Relaxed structures: P-1 HfZrO4(101) [baddeleyite (-101)] on Pna21 BeSiN2(010)

2 cells of HfZrO4(101) on 3 of BeSiN2(010), with [010] along [100]; the film is strained by +4.0% and −4.3% in the plane and +0.8% along its normal. The learned potential PET-MAD placed the film on the substrate, for up to three pairs of terminations. DFT then relaxed up to 6 Å on each side of the interface, with the rest of the substrate held and the rest of the film rigid, and the same atoms of each slab alone.

The interface (36 Be, 20 Hf, 72 N, 80 O, 36 Si and 20 Zr atoms), relaxed in r2SCAN+rVV10:
264
Lattice="0 4.9695 0 -14.0166 0 0 0 0 50.4" pbc="T T F"
N -13.432 2.895 6.881
N -8.76 2.895 6.881
N -4.087 2.895 6.881
N -11.046 4.52 6.947
N -6.373 4.52 6.947
N -1.701 4.52 6.947
Si -11.831 3.055 7.109
Si -7.159 3.055 7.109
Si -2.487 3.055 7.109
Be -9.44 4.339 7.102
Be -4.768 4.339 7.102
Be -0.096 4.339 7.102
Be -14.013 2.042 8.22
Be -9.341 2.042 8.22
Be -4.668 2.042 8.22
N -13.422 0.374 8.321
Si -11.676 0.424 8.292
N -8.75 0.374 8.321
Si -7.004 0.424 8.292
N -4.078 0.374 8.321
Si -2.332 0.424 8.292
N -11.097 2.042 8.269
N -6.425 2.042 8.269
N -1.753 2.042 8.269
N -11.092 4.585 9.738
N -6.42 4.585 9.738
N -1.748 4.585 9.738
N -13.448 2.905 9.773
Be -11.687 2.905 9.794
N -8.776 2.905 9.773
Be -7.014 2.905 9.794
N -4.103 2.905 9.773
Be -2.342 2.905 9.794
Si -14.013 4.543 9.763
Si -9.341 4.543 9.763
Si -4.669 4.543 9.763
N -13.452 0.425 11.166
Be -11.679 0.41 11.178
N -8.78 0.425 11.166
Be -7.007 0.41 11.178
N -4.108 0.425 11.166
Be -2.335 0.41 11.178
Si -14.014 2.063 11.18
N -11.09 2.091 11.197
Si -9.342 2.063 11.18
N -6.418 2.091 11.197
Si -4.669 2.063 11.18
N -1.746 2.091 11.197
N -13.426 2.878 12.598
Si -11.678 2.907 12.615
N -8.754 2.878 12.598
Si -7.006 2.907 12.615
N -4.082 2.878 12.598
Si -2.333 2.907 12.615
N -11.116 4.547 12.633
N -6.444 4.547 12.633
N -1.772 4.547 12.633
Be -14.015 4.559 12.616
Be -9.343 4.559 12.616
Be -4.671 4.559 12.616
Si -11.678 0.422 14.049
Si -7.006 0.422 14.049
Si -2.333 0.422 14.049
Be -14.015 2.075 14.048
N -11.116 2.062 14.031
Be -9.343 2.075 14.048
N -6.444 2.062 14.031
Be -4.671 2.075 14.048
N -1.772 2.062 14.031
N -13.426 0.394 14.066
N -8.754 0.394 14.066
N -4.082 0.394 14.066
N -13.452 2.907 15.502
Be -11.679 2.895 15.485
N -8.78 2.907 15.502
Be -7.007 2.895 15.485
N -4.108 2.907 15.502
Be -2.335 2.895 15.485
Si -14.014 4.548 15.484
Si -9.342 4.548 15.484
Si -4.669 4.548 15.484
N -11.09 4.576 15.467
N -6.418 4.576 15.467
N -1.746 4.576 15.467
N -13.452 0.422 16.9
Be -11.679 0.41 16.917
N -8.78 0.422 16.9
Be -7.007 0.41 16.917
N -4.108 0.422 16.9
Be -2.335 0.41 16.917
Si -14.014 2.063 16.918
N -11.09 2.091 16.935
Si -9.342 2.063 16.918
N -6.418 2.091 16.935
Si -4.669 2.063 16.918
N -1.746 2.091 16.935
N -13.427 2.882 18.325
N -8.747 2.885 18.334
Si -2.336 2.901 18.345
N -1.775 4.539 18.347
Si -11.676 2.919 18.354
Si -7.008 2.906 18.353
N -4.088 2.867 18.352
N -6.436 4.544 18.387
Be -4.67 4.543 18.361
Be -14.003 4.553 18.352
N -11.115 4.562 18.376
Be -9.355 4.564 18.358
Si -2.322 0.414 19.748
N -1.79 2.055 19.745
N -13.428 0.385 19.802
N -8.745 0.4 19.816
Si -7.007 0.433 19.776
N -4.082 0.354 19.83
Si -11.673 0.451 19.805
Be -4.673 2.04 19.805
Be -14.014 2.065 19.762
N -11.106 2.086 19.75
Be -9.352 2.091 19.785
N -6.433 2.071 19.779
N -13.486 2.867 21.187
N -8.729 2.937 21.229
Be -7.006 2.939 21.232
Si -13.993 4.504 21.221
N -11.099 4.631 21.234
Si -9.374 4.553 21.238
N -1.741 4.568 21.171
N -4.129 2.852 21.323
Be -2.353 2.893 21.252
Be -11.677 2.951 21.271
Si -4.634 4.495 21.263
N -6.397 4.627 21.269
Be -2.393 0.637 22.303
Be -7.164 0.742 22.342
Si -0.174 1.987 22.531
Si -9.401 2.072 22.598
N -1.854 2.084 22.608
N -11.034 2.234 22.587
N -3.977 0.32 22.68
N -13.484 0.389 22.654
N -8.763 0.438 22.653
Si -4.66 1.924 22.716
N -6.382 2.12 22.711
Be -11.78 0.806 22.766
O -13.632 2.714 23.821
O -8.711 2.798 23.962
O -4.387 2.484 24.302
Hf -6.726 3.514 24.362
O -11.569 0.504 24.462
Hf -13.358 4.292 24.748
Hf -9.949 4.189 24.846
Hf -3.228 4.132 24.88
O -5.172 4.796 25.06
O -1.33 4.968 25.069
O -11.629 3.224 25.262
O -8.008 4.831 25.365
O -6.726 2.327 25.85
O -13.84 2.557 26.215
Zr -4.854 1.522 26.387
Zr -11.774 1.673 26.41
O -2.775 2.712 26.401
O -9.614 2.69 26.591
O -10.192 0.225 26.746
O -3.267 0.212 26.719
Zr -1.161 1.288 26.785
Zr -8.189 1.193 26.906
O -13.248 0.161 26.958
O -6.225 0.498 27.489
O -4.912 2.927 27.857
O -11.907 2.795 28.055
Hf -2.969 3.729 28.346
Hf -9.952 3.714 28.367
O -7.845 2.664 28.548
O -1.354 0.165 28.61
O -0.922 2.695 28.579
O -8.423 0.123 28.729
Hf -13.323 4.043 28.814
Hf -6.314 4.051 28.895
O -11.371 4.845 29.373
O -4.363 4.845 29.373
O -10.088 2.352 29.81
O -3.08 2.352 29.81
Zr -8.147 1.602 30.359
Zr -1.139 1.602 30.359
O -13.05 2.651 30.536
O -6.041 2.651 30.536
O -13.602 0.185 30.682
O -6.594 0.185 30.682
Zr -11.5 1.23 30.86
Zr -4.491 1.23 30.86
O -9.56 0.48 31.404
O -2.552 0.48 31.404
O -8.278 2.961 31.841
O -1.27 2.961 31.841
Hf -13.334 3.731 32.346
Hf -6.325 3.731 32.346
O -11.21 2.688 32.526
O -4.201 2.688 32.526
O -11.796 0.153 32.693
O -4.787 0.153 32.693
Hf -9.678 4.085 32.872
Hf -2.669 4.085 32.872
O -7.725 4.857 33.372
O -0.717 4.857 33.372
O -13.451 2.365 33.809
O -6.442 2.365 33.809
Zr -11.509 1.615 34.359
Zr -4.501 1.615 34.359
O -9.404 2.663 34.536
O -2.395 2.663 34.536
O -9.956 0.197 34.681
O -2.948 0.197 34.681
Zr -7.854 1.242 34.859
Zr -0.845 1.242 34.859
O -12.923 0.492 35.403
O -5.914 0.492 35.403
O -11.64 2.974 35.84
O -4.632 2.974 35.84
Hf -9.688 3.743 36.345
Hf -2.679 3.743 36.345
O -7.564 2.701 36.525
O -0.556 2.701 36.525
O -8.15 0.166 36.692
O -1.141 0.166 36.692
Hf -13.04 4.098 36.871
Hf -6.032 4.098 36.871
O -11.088 4.869 37.372
O -4.08 4.869 37.372
O -9.805 2.377 37.808
O -2.796 2.377 37.808
Zr -7.878 1.606 38.386
Zr -0.87 1.606 38.386
O -12.755 2.674 38.528
O -5.746 2.674 38.528
O -13.292 0.218 38.663
O -6.284 0.218 38.663
Zr -11.18 1.26 38.85
Zr -4.172 1.26 38.85
O -9.292 0.451 39.393
O -2.284 0.451 39.393
O -7.935 2.938 39.918
O -0.926 2.938 39.918
Hf -13.001 3.769 40.294
Hf -5.992 3.769 40.294
O -10.962 2.768 40.519
O -3.954 2.768 40.519
O -11.536 0.263 40.762
O -4.528 0.263 40.762
Hf -9.366 4.067 40.989
Hf -2.358 4.067 40.989
O -7.382 0.062 41.238
O -0.373 0.062 41.238
O -13.12 2.675 41.954
O -6.112 2.675 41.954
Zr -11.179 1.535 42.35
Zr -4.17 1.535 42.35
O -9.132 2.666 42.524
O -2.124 2.666 42.524
O -9.622 0.263 42.644
O -2.613 0.263 42.644
Zr -7.483 1.366 42.654
Zr -0.474 1.366 42.654
O -12.682 0.853 43.527
O -5.674 0.853 43.527

The strained slab of P-1 HfZrO4(101) [baddeleyite (-101)] alone (20 Hf, 80 O and 20 Zr atoms), relaxed in r2SCAN+rVV10:
120
Lattice="0 4.9695 0 -14.0166 0 0 0 0 33.6" pbc="T T F"
O -8.492 3.307 6.902
O -1.484 3.307 6.902
Hf -13.697 3.81 7.74
Hf -6.689 3.81 7.74
O -11.572 2.74 7.751
O -4.564 2.74 7.751
O -12.058 0.153 7.889
O -5.05 0.153 7.889
Hf -9.996 3.979 8.07
Hf -2.988 3.979 8.07
O -8.04 0.14 8.463
O -1.031 0.14 8.463
O -13.804 2.536 9.163
O -6.796 2.536 9.163
Zr -11.82 1.562 9.409
Zr -4.812 1.562 9.409
O -9.678 2.714 9.642
O -2.669 2.715 9.642
O -10.211 0.226 9.871
O -3.203 0.226 9.871
Zr -8.178 1.247 10.12
Zr -1.17 1.247 10.12
O -13.252 0.42 10.51
O -6.243 0.42 10.51
O -11.904 2.921 11.035
O -4.896 2.921 11.034
Hf -10.015 3.737 11.534
Hf -3.007 3.737 11.534
O -7.869 2.705 11.73
O -0.861 2.705 11.73
O -8.447 0.157 11.898
O -1.439 0.157 11.898
Hf -13.295 4.071 12.032
Hf -6.287 4.071 12.032
O -11.365 4.867 12.561
O -4.356 4.867 12.561
O -10.081 2.375 12.998
O -3.073 2.375 12.998
Zr -8.14 1.625 13.547
Zr -1.132 1.625 13.547
O -13.043 2.674 13.725
O -6.035 2.674 13.725
O -13.595 0.207 13.87
O -6.587 0.207 13.87
Zr -11.493 1.252 14.048
Zr -4.485 1.252 14.048
O -9.553 0.502 14.592
O -2.545 0.502 14.592
O -8.271 2.984 15.029
O -1.263 2.984 15.029
Hf -13.327 3.753 15.534
Hf -6.318 3.753 15.534
O -11.203 2.711 15.714
O -4.195 2.711 15.714
O -11.789 0.176 15.881
O -4.78 0.176 15.881
Hf -9.671 4.108 16.06
Hf -2.663 4.108 16.06
O -7.719 4.88 16.561
O -0.71 4.88 16.561
O -13.444 2.387 16.997
O -6.436 2.387 16.997
Zr -11.503 1.637 17.547
Zr -4.494 1.637 17.547
O -9.397 2.686 17.724
O -2.389 2.686 17.724
O -9.949 0.22 17.869
O -2.941 0.22 17.869
Zr -7.847 1.264 18.047
Zr -0.839 1.264 18.047
O -12.916 0.515 18.591
O -5.908 0.515 18.591
O -11.633 2.996 19.028
O -4.625 2.996 19.028
Hf -9.681 3.765 19.533
Hf -2.672 3.765 19.533
O -7.557 2.723 19.713
O -0.549 2.723 19.713
O -8.143 0.188 19.88
O -1.134 0.188 19.88
Hf -13.033 4.12 20.059
Hf -6.025 4.12 20.059
O -11.081 4.892 20.56
O -4.073 4.892 20.56
O -9.798 2.399 20.996
O -2.789 2.399 20.996
Zr -7.871 1.629 21.574
Zr -0.863 1.629 21.574
O -12.748 2.697 21.716
O -5.739 2.697 21.716
O -13.285 0.24 21.851
O -6.277 0.24 21.851
Zr -11.173 1.283 22.038
Zr -4.165 1.283 22.038
O -9.285 0.473 22.581
O -2.277 0.473 22.581
O -7.928 2.961 23.106
O -0.919 2.961 23.106
Hf -12.994 3.792 23.482
Hf -5.985 3.792 23.482
O -10.955 2.791 23.707
O -3.947 2.791 23.707
O -11.53 0.285 23.95
O -4.521 0.285 23.95
Hf -9.36 4.089 24.177
Hf -2.351 4.089 24.177
O -7.375 0.084 24.426
O -0.367 0.084 24.426
O -13.113 2.697 25.142
O -6.105 2.697 25.142
Zr -11.172 1.557 25.538
Zr -4.164 1.557 25.538
O -9.125 2.689 25.712
O -2.117 2.689 25.712
O -9.615 0.285 25.832
O -2.607 0.285 25.832
Zr -7.476 1.388 25.843
Zr -0.468 1.388 25.843
O -12.676 0.875 26.715
O -5.667 0.875 26.715

The interface (36 Be, 20 Hf, 72 N, 80 O, 36 Si and 20 Zr atoms), relaxed in r2SCAN+rVV10:
264
Lattice="0 4.9695 0 -14.0166 0 0 0 0 50.4" pbc="T T F"
N -13.432 2.895 6.878
N -8.76 2.895 6.878
N -4.087 2.895 6.878
N -11.046 4.52 6.944
N -6.373 4.52 6.944
N -1.701 4.52 6.944
Si -11.831 3.055 7.107
Si -7.159 3.055 7.107
Si -2.487 3.055 7.107
Be -9.44 4.339 7.1
Be -4.768 4.339 7.1
Be -0.096 4.339 7.1
Be -14.013 2.042 8.218
Be -9.341 2.042 8.218
Be -4.668 2.042 8.218
N -13.422 0.374 8.319
Si -11.676 0.424 8.29
N -8.75 0.374 8.319
Si -7.004 0.424 8.29
N -4.078 0.374 8.319
Si -2.332 0.424 8.29
N -11.097 2.042 8.267
N -6.425 2.042 8.267
N -1.753 2.042 8.267
N -11.092 4.585 9.735
N -6.42 4.585 9.735
N -1.748 4.585 9.735
N -13.448 2.905 9.77
Be -11.687 2.905 9.792
N -8.776 2.905 9.77
Be -7.014 2.905 9.792
N -4.103 2.905 9.77
Be -2.342 2.905 9.792
Si -14.013 4.543 9.761
Si -9.341 4.543 9.761
Si -4.669 4.543 9.761
N -13.452 0.425 11.164
Be -11.679 0.41 11.176
N -8.78 0.425 11.164
Be -7.007 0.41 11.176
N -4.108 0.425 11.164
Be -2.335 0.41 11.176
Si -14.014 2.063 11.177
N -11.09 2.091 11.194
Si -9.342 2.063 11.177
N -6.418 2.091 11.194
Si -4.669 2.063 11.177
N -1.746 2.091 11.194
N -13.426 2.878 12.595
Si -11.678 2.907 12.612
N -8.754 2.878 12.595
Si -7.006 2.907 12.612
N -4.082 2.878 12.595
Si -2.333 2.907 12.612
N -11.116 4.547 12.63
N -6.444 4.547 12.63
N -1.772 4.547 12.63
Be -14.015 4.559 12.614
Be -9.343 4.559 12.614
Be -4.671 4.559 12.614
Si -11.678 0.422 14.046
Si -7.006 0.422 14.046
Si -2.333 0.422 14.046
Be -14.015 2.075 14.045
N -11.116 2.062 14.029
Be -9.343 2.075 14.045
N -6.444 2.062 14.029
Be -4.671 2.075 14.045
N -1.772 2.062 14.029
N -13.426 0.394 14.064
N -8.754 0.394 14.064
N -4.082 0.394 14.064
N -13.452 2.907 15.5
Be -11.679 2.895 15.483
N -8.78 2.907 15.5
Be -7.007 2.895 15.483
N -4.108 2.907 15.5
Be -2.335 2.895 15.483
Si -14.014 4.548 15.482
Si -9.342 4.548 15.482
Si -4.669 4.548 15.482
N -11.09 4.576 15.465
N -6.418 4.576 15.465
N -1.746 4.576 15.465
N -13.452 0.422 16.898
Be -11.679 0.41 16.915
N -8.78 0.422 16.898
Be -7.007 0.41 16.915
N -4.108 0.422 16.898
Be -2.335 0.41 16.915
Si -14.014 2.063 16.916
N -11.09 2.091 16.933
Si -9.342 2.063 16.916
N -6.418 2.091 16.933
Si -4.669 2.063 16.916
N -1.746 2.091 16.933
N -13.421 2.884 18.332
N -8.761 2.867 18.35
Si -7.007 2.902 18.344
N -4.083 2.882 18.325
N -6.446 4.541 18.345
Si -11.68 2.905 18.351
Si -2.331 2.92 18.353
N -11.106 4.544 18.382
Be -9.34 4.545 18.357
Be -4.656 4.556 18.353
N -1.77 4.564 18.373
Be -0.008 4.565 18.356
Si -6.993 0.415 19.748
N -6.462 2.058 19.747
N -13.417 0.403 19.813
Si -11.679 0.43 19.773
N -8.754 0.355 19.826
N -4.082 0.389 19.803
Si -2.327 0.453 19.805
Be -9.343 2.041 19.803
N -11.104 2.069 19.776
Be -4.668 2.07 19.767
N -1.762 2.09 19.753
Be -0.007 2.094 19.785
N -13.399 2.936 21.228
Be -11.676 2.933 21.23
N -4.14 2.871 21.201
Si -4.647 4.511 21.226
N -6.413 4.572 21.175
N -1.754 4.633 21.233
Si -0.029 4.553 21.236
N -8.799 2.854 21.325
Be -7.025 2.896 21.257
Be -2.329 2.956 21.277
Si -9.308 4.496 21.26
N -11.073 4.62 21.265
Be -7.071 0.641 22.303
Be -11.836 0.73 22.341
Si -4.849 1.99 22.544
N -6.531 2.087 22.617
Si -0.049 2.071 22.599
N -1.683 2.24 22.596
N -8.654 0.325 22.67
N -13.436 0.435 22.651
N -4.133 0.399 22.652
Si -9.329 1.923 22.719
N -11.05 2.106 22.702
Be -2.44 0.822 22.781
O -4.307 2.705 23.853
O -13.361 2.786 23.959
O -9.085 2.479 24.32
Zr -11.357 3.495 24.378
O -2.222 0.532 24.489
Zr -0.576 4.2 24.834
Zr -3.989 4.279 24.784
Zr -7.854 4.121 24.911
O -5.978 0.039 25.124
O -9.795 4.809 25.083
O -2.243 3.223 25.272
O -12.65 4.833 25.387
O -11.383 2.309 25.884
O -4.443 2.567 26.274
Hf -9.505 1.494 26.391
Hf -2.392 1.662 26.412
O -7.388 2.681 26.403
O -0.23 2.66 26.602
O -7.918 0.218 26.767
O -0.824 0.232 26.774
Hf -5.794 1.286 26.826
Hf -12.836 1.175 26.931
O -3.86 0.187 26.976
O -10.859 0.483 27.496
O -9.541 2.896 27.848
O -2.512 2.751 28.067
Zr -7.613 3.694 28.387
Zr -0.574 3.671 28.399
O -5.976 0.145 28.617
O -12.505 2.612 28.576
O -5.589 2.647 28.611
O -13.048 0.102 28.733
Zr -3.941 4.002 28.817
Zr -10.961 4.019 28.902
O -9.018 4.791 29.423
O -2.01 4.791 29.423
O -7.736 2.31 29.86
O -0.727 2.31 29.86
Hf -12.791 1.541 30.365
Hf -5.783 1.541 30.365
O -10.668 2.583 30.545
O -3.659 2.583 30.545
O -11.253 0.148 30.712
O -4.245 0.148 30.712
Hf -9.136 1.186 30.891
Hf -2.127 1.186 30.891
O -7.183 0.414 31.391
O -0.175 0.414 31.391
O -12.909 2.907 31.828
O -5.9 2.907 31.828
Zr -10.967 3.657 32.377
Zr -3.959 3.657 32.377
O -8.862 2.608 32.554
O -1.853 2.608 32.554
O -9.414 0.104 32.7
O -2.406 0.104 32.7
Zr -7.312 4.029 32.878
Zr -0.303 4.029 32.878
O -12.38 4.779 33.422
O -5.372 4.779 33.422
O -11.098 2.298 33.859
O -4.09 2.298 33.859
Hf -9.145 1.528 34.364
Hf -2.137 1.528 34.364
O -7.022 2.571 34.544
O -0.013 2.571 34.544
O -7.607 0.136 34.711
O -0.599 0.136 34.711
Hf -12.498 1.174 34.89
Hf -5.49 1.174 34.89
O -10.546 0.402 35.39
O -3.537 0.402 35.39
O -9.263 2.895 35.827
O -2.254 2.895 35.827
Zr -7.321 3.644 36.377
Zr -0.313 3.644 36.377
O -12.224 2.596 36.554
O -5.216 2.596 36.554
O -12.776 0.092 36.699
O -5.768 0.092 36.699
Zr -10.674 4.017 36.877
Zr -3.666 4.017 36.877
O -8.735 4.767 37.422
O -1.726 4.767 37.422
O -7.452 2.286 37.858
O -0.444 2.286 37.858
Hf -12.531 1.495 38.395
Hf -5.522 1.495 38.395
O -10.368 2.557 38.529
O -3.36 2.557 38.529
O -10.942 0.131 38.693
O -3.934 0.131 38.693
Hf -8.809 1.161 38.891
Hf -1.801 1.161 38.891
O -13.926 0.345 39.391
O -6.917 0.345 39.391
O -12.567 2.816 39.919
O -5.559 2.816 39.919
Zr -10.634 3.646 40.308
Zr -3.626 3.646 40.308
O -8.605 2.622 40.55
O -1.597 2.622 40.55
O -9.144 0.148 40.778
O -2.136 0.148 40.778
Zr -14.013 3.953 41.015
Zr -7.005 3.953 41.015
O -12.03 4.923 41.272
O -5.022 4.923 41.272
O -10.763 2.553 41.979
O -3.755 2.553 41.979
Hf -8.798 1.405 42.359
Hf -1.79 1.405 42.359
O -13.791 2.506 42.537
O -6.783 2.506 42.537
O -7.274 0.119 42.684
O -0.266 0.119 42.684
Hf -12.104 1.247 42.681
Hf -5.095 1.247 42.681
O -10.315 0.74 43.532
O -3.307 0.74 43.532

The strained slab of P-1 HfZrO4(101) [baddeleyite (-101)] alone (20 Hf, 80 O and 20 Zr atoms), relaxed in r2SCAN+rVV10:
120
Lattice="0 4.9695 0 -14.0166 0 0 0 0 33.6" pbc="T T F"
O -13.132 3.31 6.897
O -6.126 3.312 6.894
O -9.211 2.731 7.795
O -2.2 2.731 7.794
Zr -11.312 3.803 7.762
Zr -4.306 3.803 7.76
O -9.683 0.163 7.893
O -2.679 0.163 7.893
Zr -7.625 3.982 8.068
Zr -0.615 3.981 8.068
O -12.691 0.136 8.485
O -5.685 0.135 8.487
O -11.44 2.508 9.187
O -4.433 2.507 9.185
Hf -9.454 1.542 9.433
Hf -2.447 1.541 9.432
O -7.28 2.7 9.659
O -0.27 2.7 9.659
O -7.854 0.241 9.9
O -0.846 0.241 9.898
Hf -12.821 1.241 10.131
Hf -5.814 1.241 10.132
O -10.876 0.407 10.502
O -3.869 0.408 10.503
O -9.528 2.891 11.032
O -2.519 2.891 11.03
Zr -7.638 3.706 11.565
Zr -0.63 3.706 11.565
O -12.526 2.661 11.758
O -5.518 2.661 11.757
O -13.066 0.144 11.897
O -6.058 0.144 11.897
Zr -10.934 4.049 12.037
Zr -3.926 4.05 12.037
O -9.008 4.825 12.606
O -2 4.825 12.606
O -7.726 2.344 13.043
O -0.718 2.344 13.043
Hf -12.782 1.574 13.548
Hf -5.773 1.574 13.548
O -10.658 2.616 13.728
O -3.65 2.616 13.728
O -11.244 0.182 13.895
O -4.235 0.182 13.895
Hf -9.126 1.219 14.074
Hf -2.118 1.219 14.074
O -7.174 0.448 14.574
O -0.165 0.448 14.574
O -12.899 2.94 15.011
O -5.891 2.94 15.011
Zr -10.958 3.69 15.561
Zr -3.949 3.69 15.561
O -8.852 2.641 15.738
O -1.844 2.641 15.738
O -9.404 0.138 15.883
O -2.396 0.138 15.883
Zr -7.302 4.063 16.061
Zr -0.294 4.063 16.061
O -12.371 4.812 16.606
O -5.362 4.812 16.606
O -11.088 2.331 17.042
O -4.08 2.331 17.042
Hf -9.136 1.562 17.547
Hf -2.127 1.562 17.547
O -7.012 2.604 17.727
O -0.004 2.604 17.727
O -7.598 0.17 17.895
O -0.589 0.17 17.895
Hf -12.488 1.207 18.073
Hf -5.48 1.207 18.073
O -10.536 0.435 18.574
O -3.528 0.435 18.574
O -9.253 2.928 19.01
O -2.244 2.928 19.01
Zr -7.312 3.678 19.56
Zr -0.303 3.678 19.56
O -12.214 2.629 19.737
O -5.206 2.629 19.737
O -12.767 0.126 19.883
O -5.758 0.126 19.883
Zr -10.664 4.051 20.061
Zr -3.656 4.051 20.061
O -8.725 4.8 20.605
O -1.717 4.8 20.605
O -7.442 2.319 21.041
O -0.434 2.319 21.041
Hf -12.521 1.528 21.579
Hf -5.513 1.528 21.579
O -10.358 2.59 21.712
O -3.35 2.59 21.712
O -10.932 0.164 21.876
O -3.924 0.164 21.876
Hf -8.8 1.195 22.074
Hf -1.791 1.195 22.074
O -13.916 0.378 22.574
O -6.908 0.378 22.574
O -12.557 2.849 23.102
O -5.549 2.849 23.102
Zr -10.625 3.679 23.491
Zr -3.616 3.679 23.491
O -8.596 2.656 23.733
O -1.587 2.656 23.733
O -9.135 0.182 23.962
O -2.126 0.182 23.962
Zr -14.003 3.986 24.198
Zr -6.995 3.986 24.198
O -12.02 4.957 24.456
O -5.012 4.957 24.456
O -10.753 2.586 25.162
O -3.745 2.586 25.162
Hf -8.788 1.438 25.542
Hf -1.78 1.438 25.542
O -13.781 2.539 25.72
O -6.773 2.539 25.72
O -7.264 0.153 25.867
O -0.256 0.153 25.867
Hf -12.094 1.281 25.865
Hf -5.086 1.281 25.865
O -10.306 0.773 26.715
O -3.297 0.773 26.715
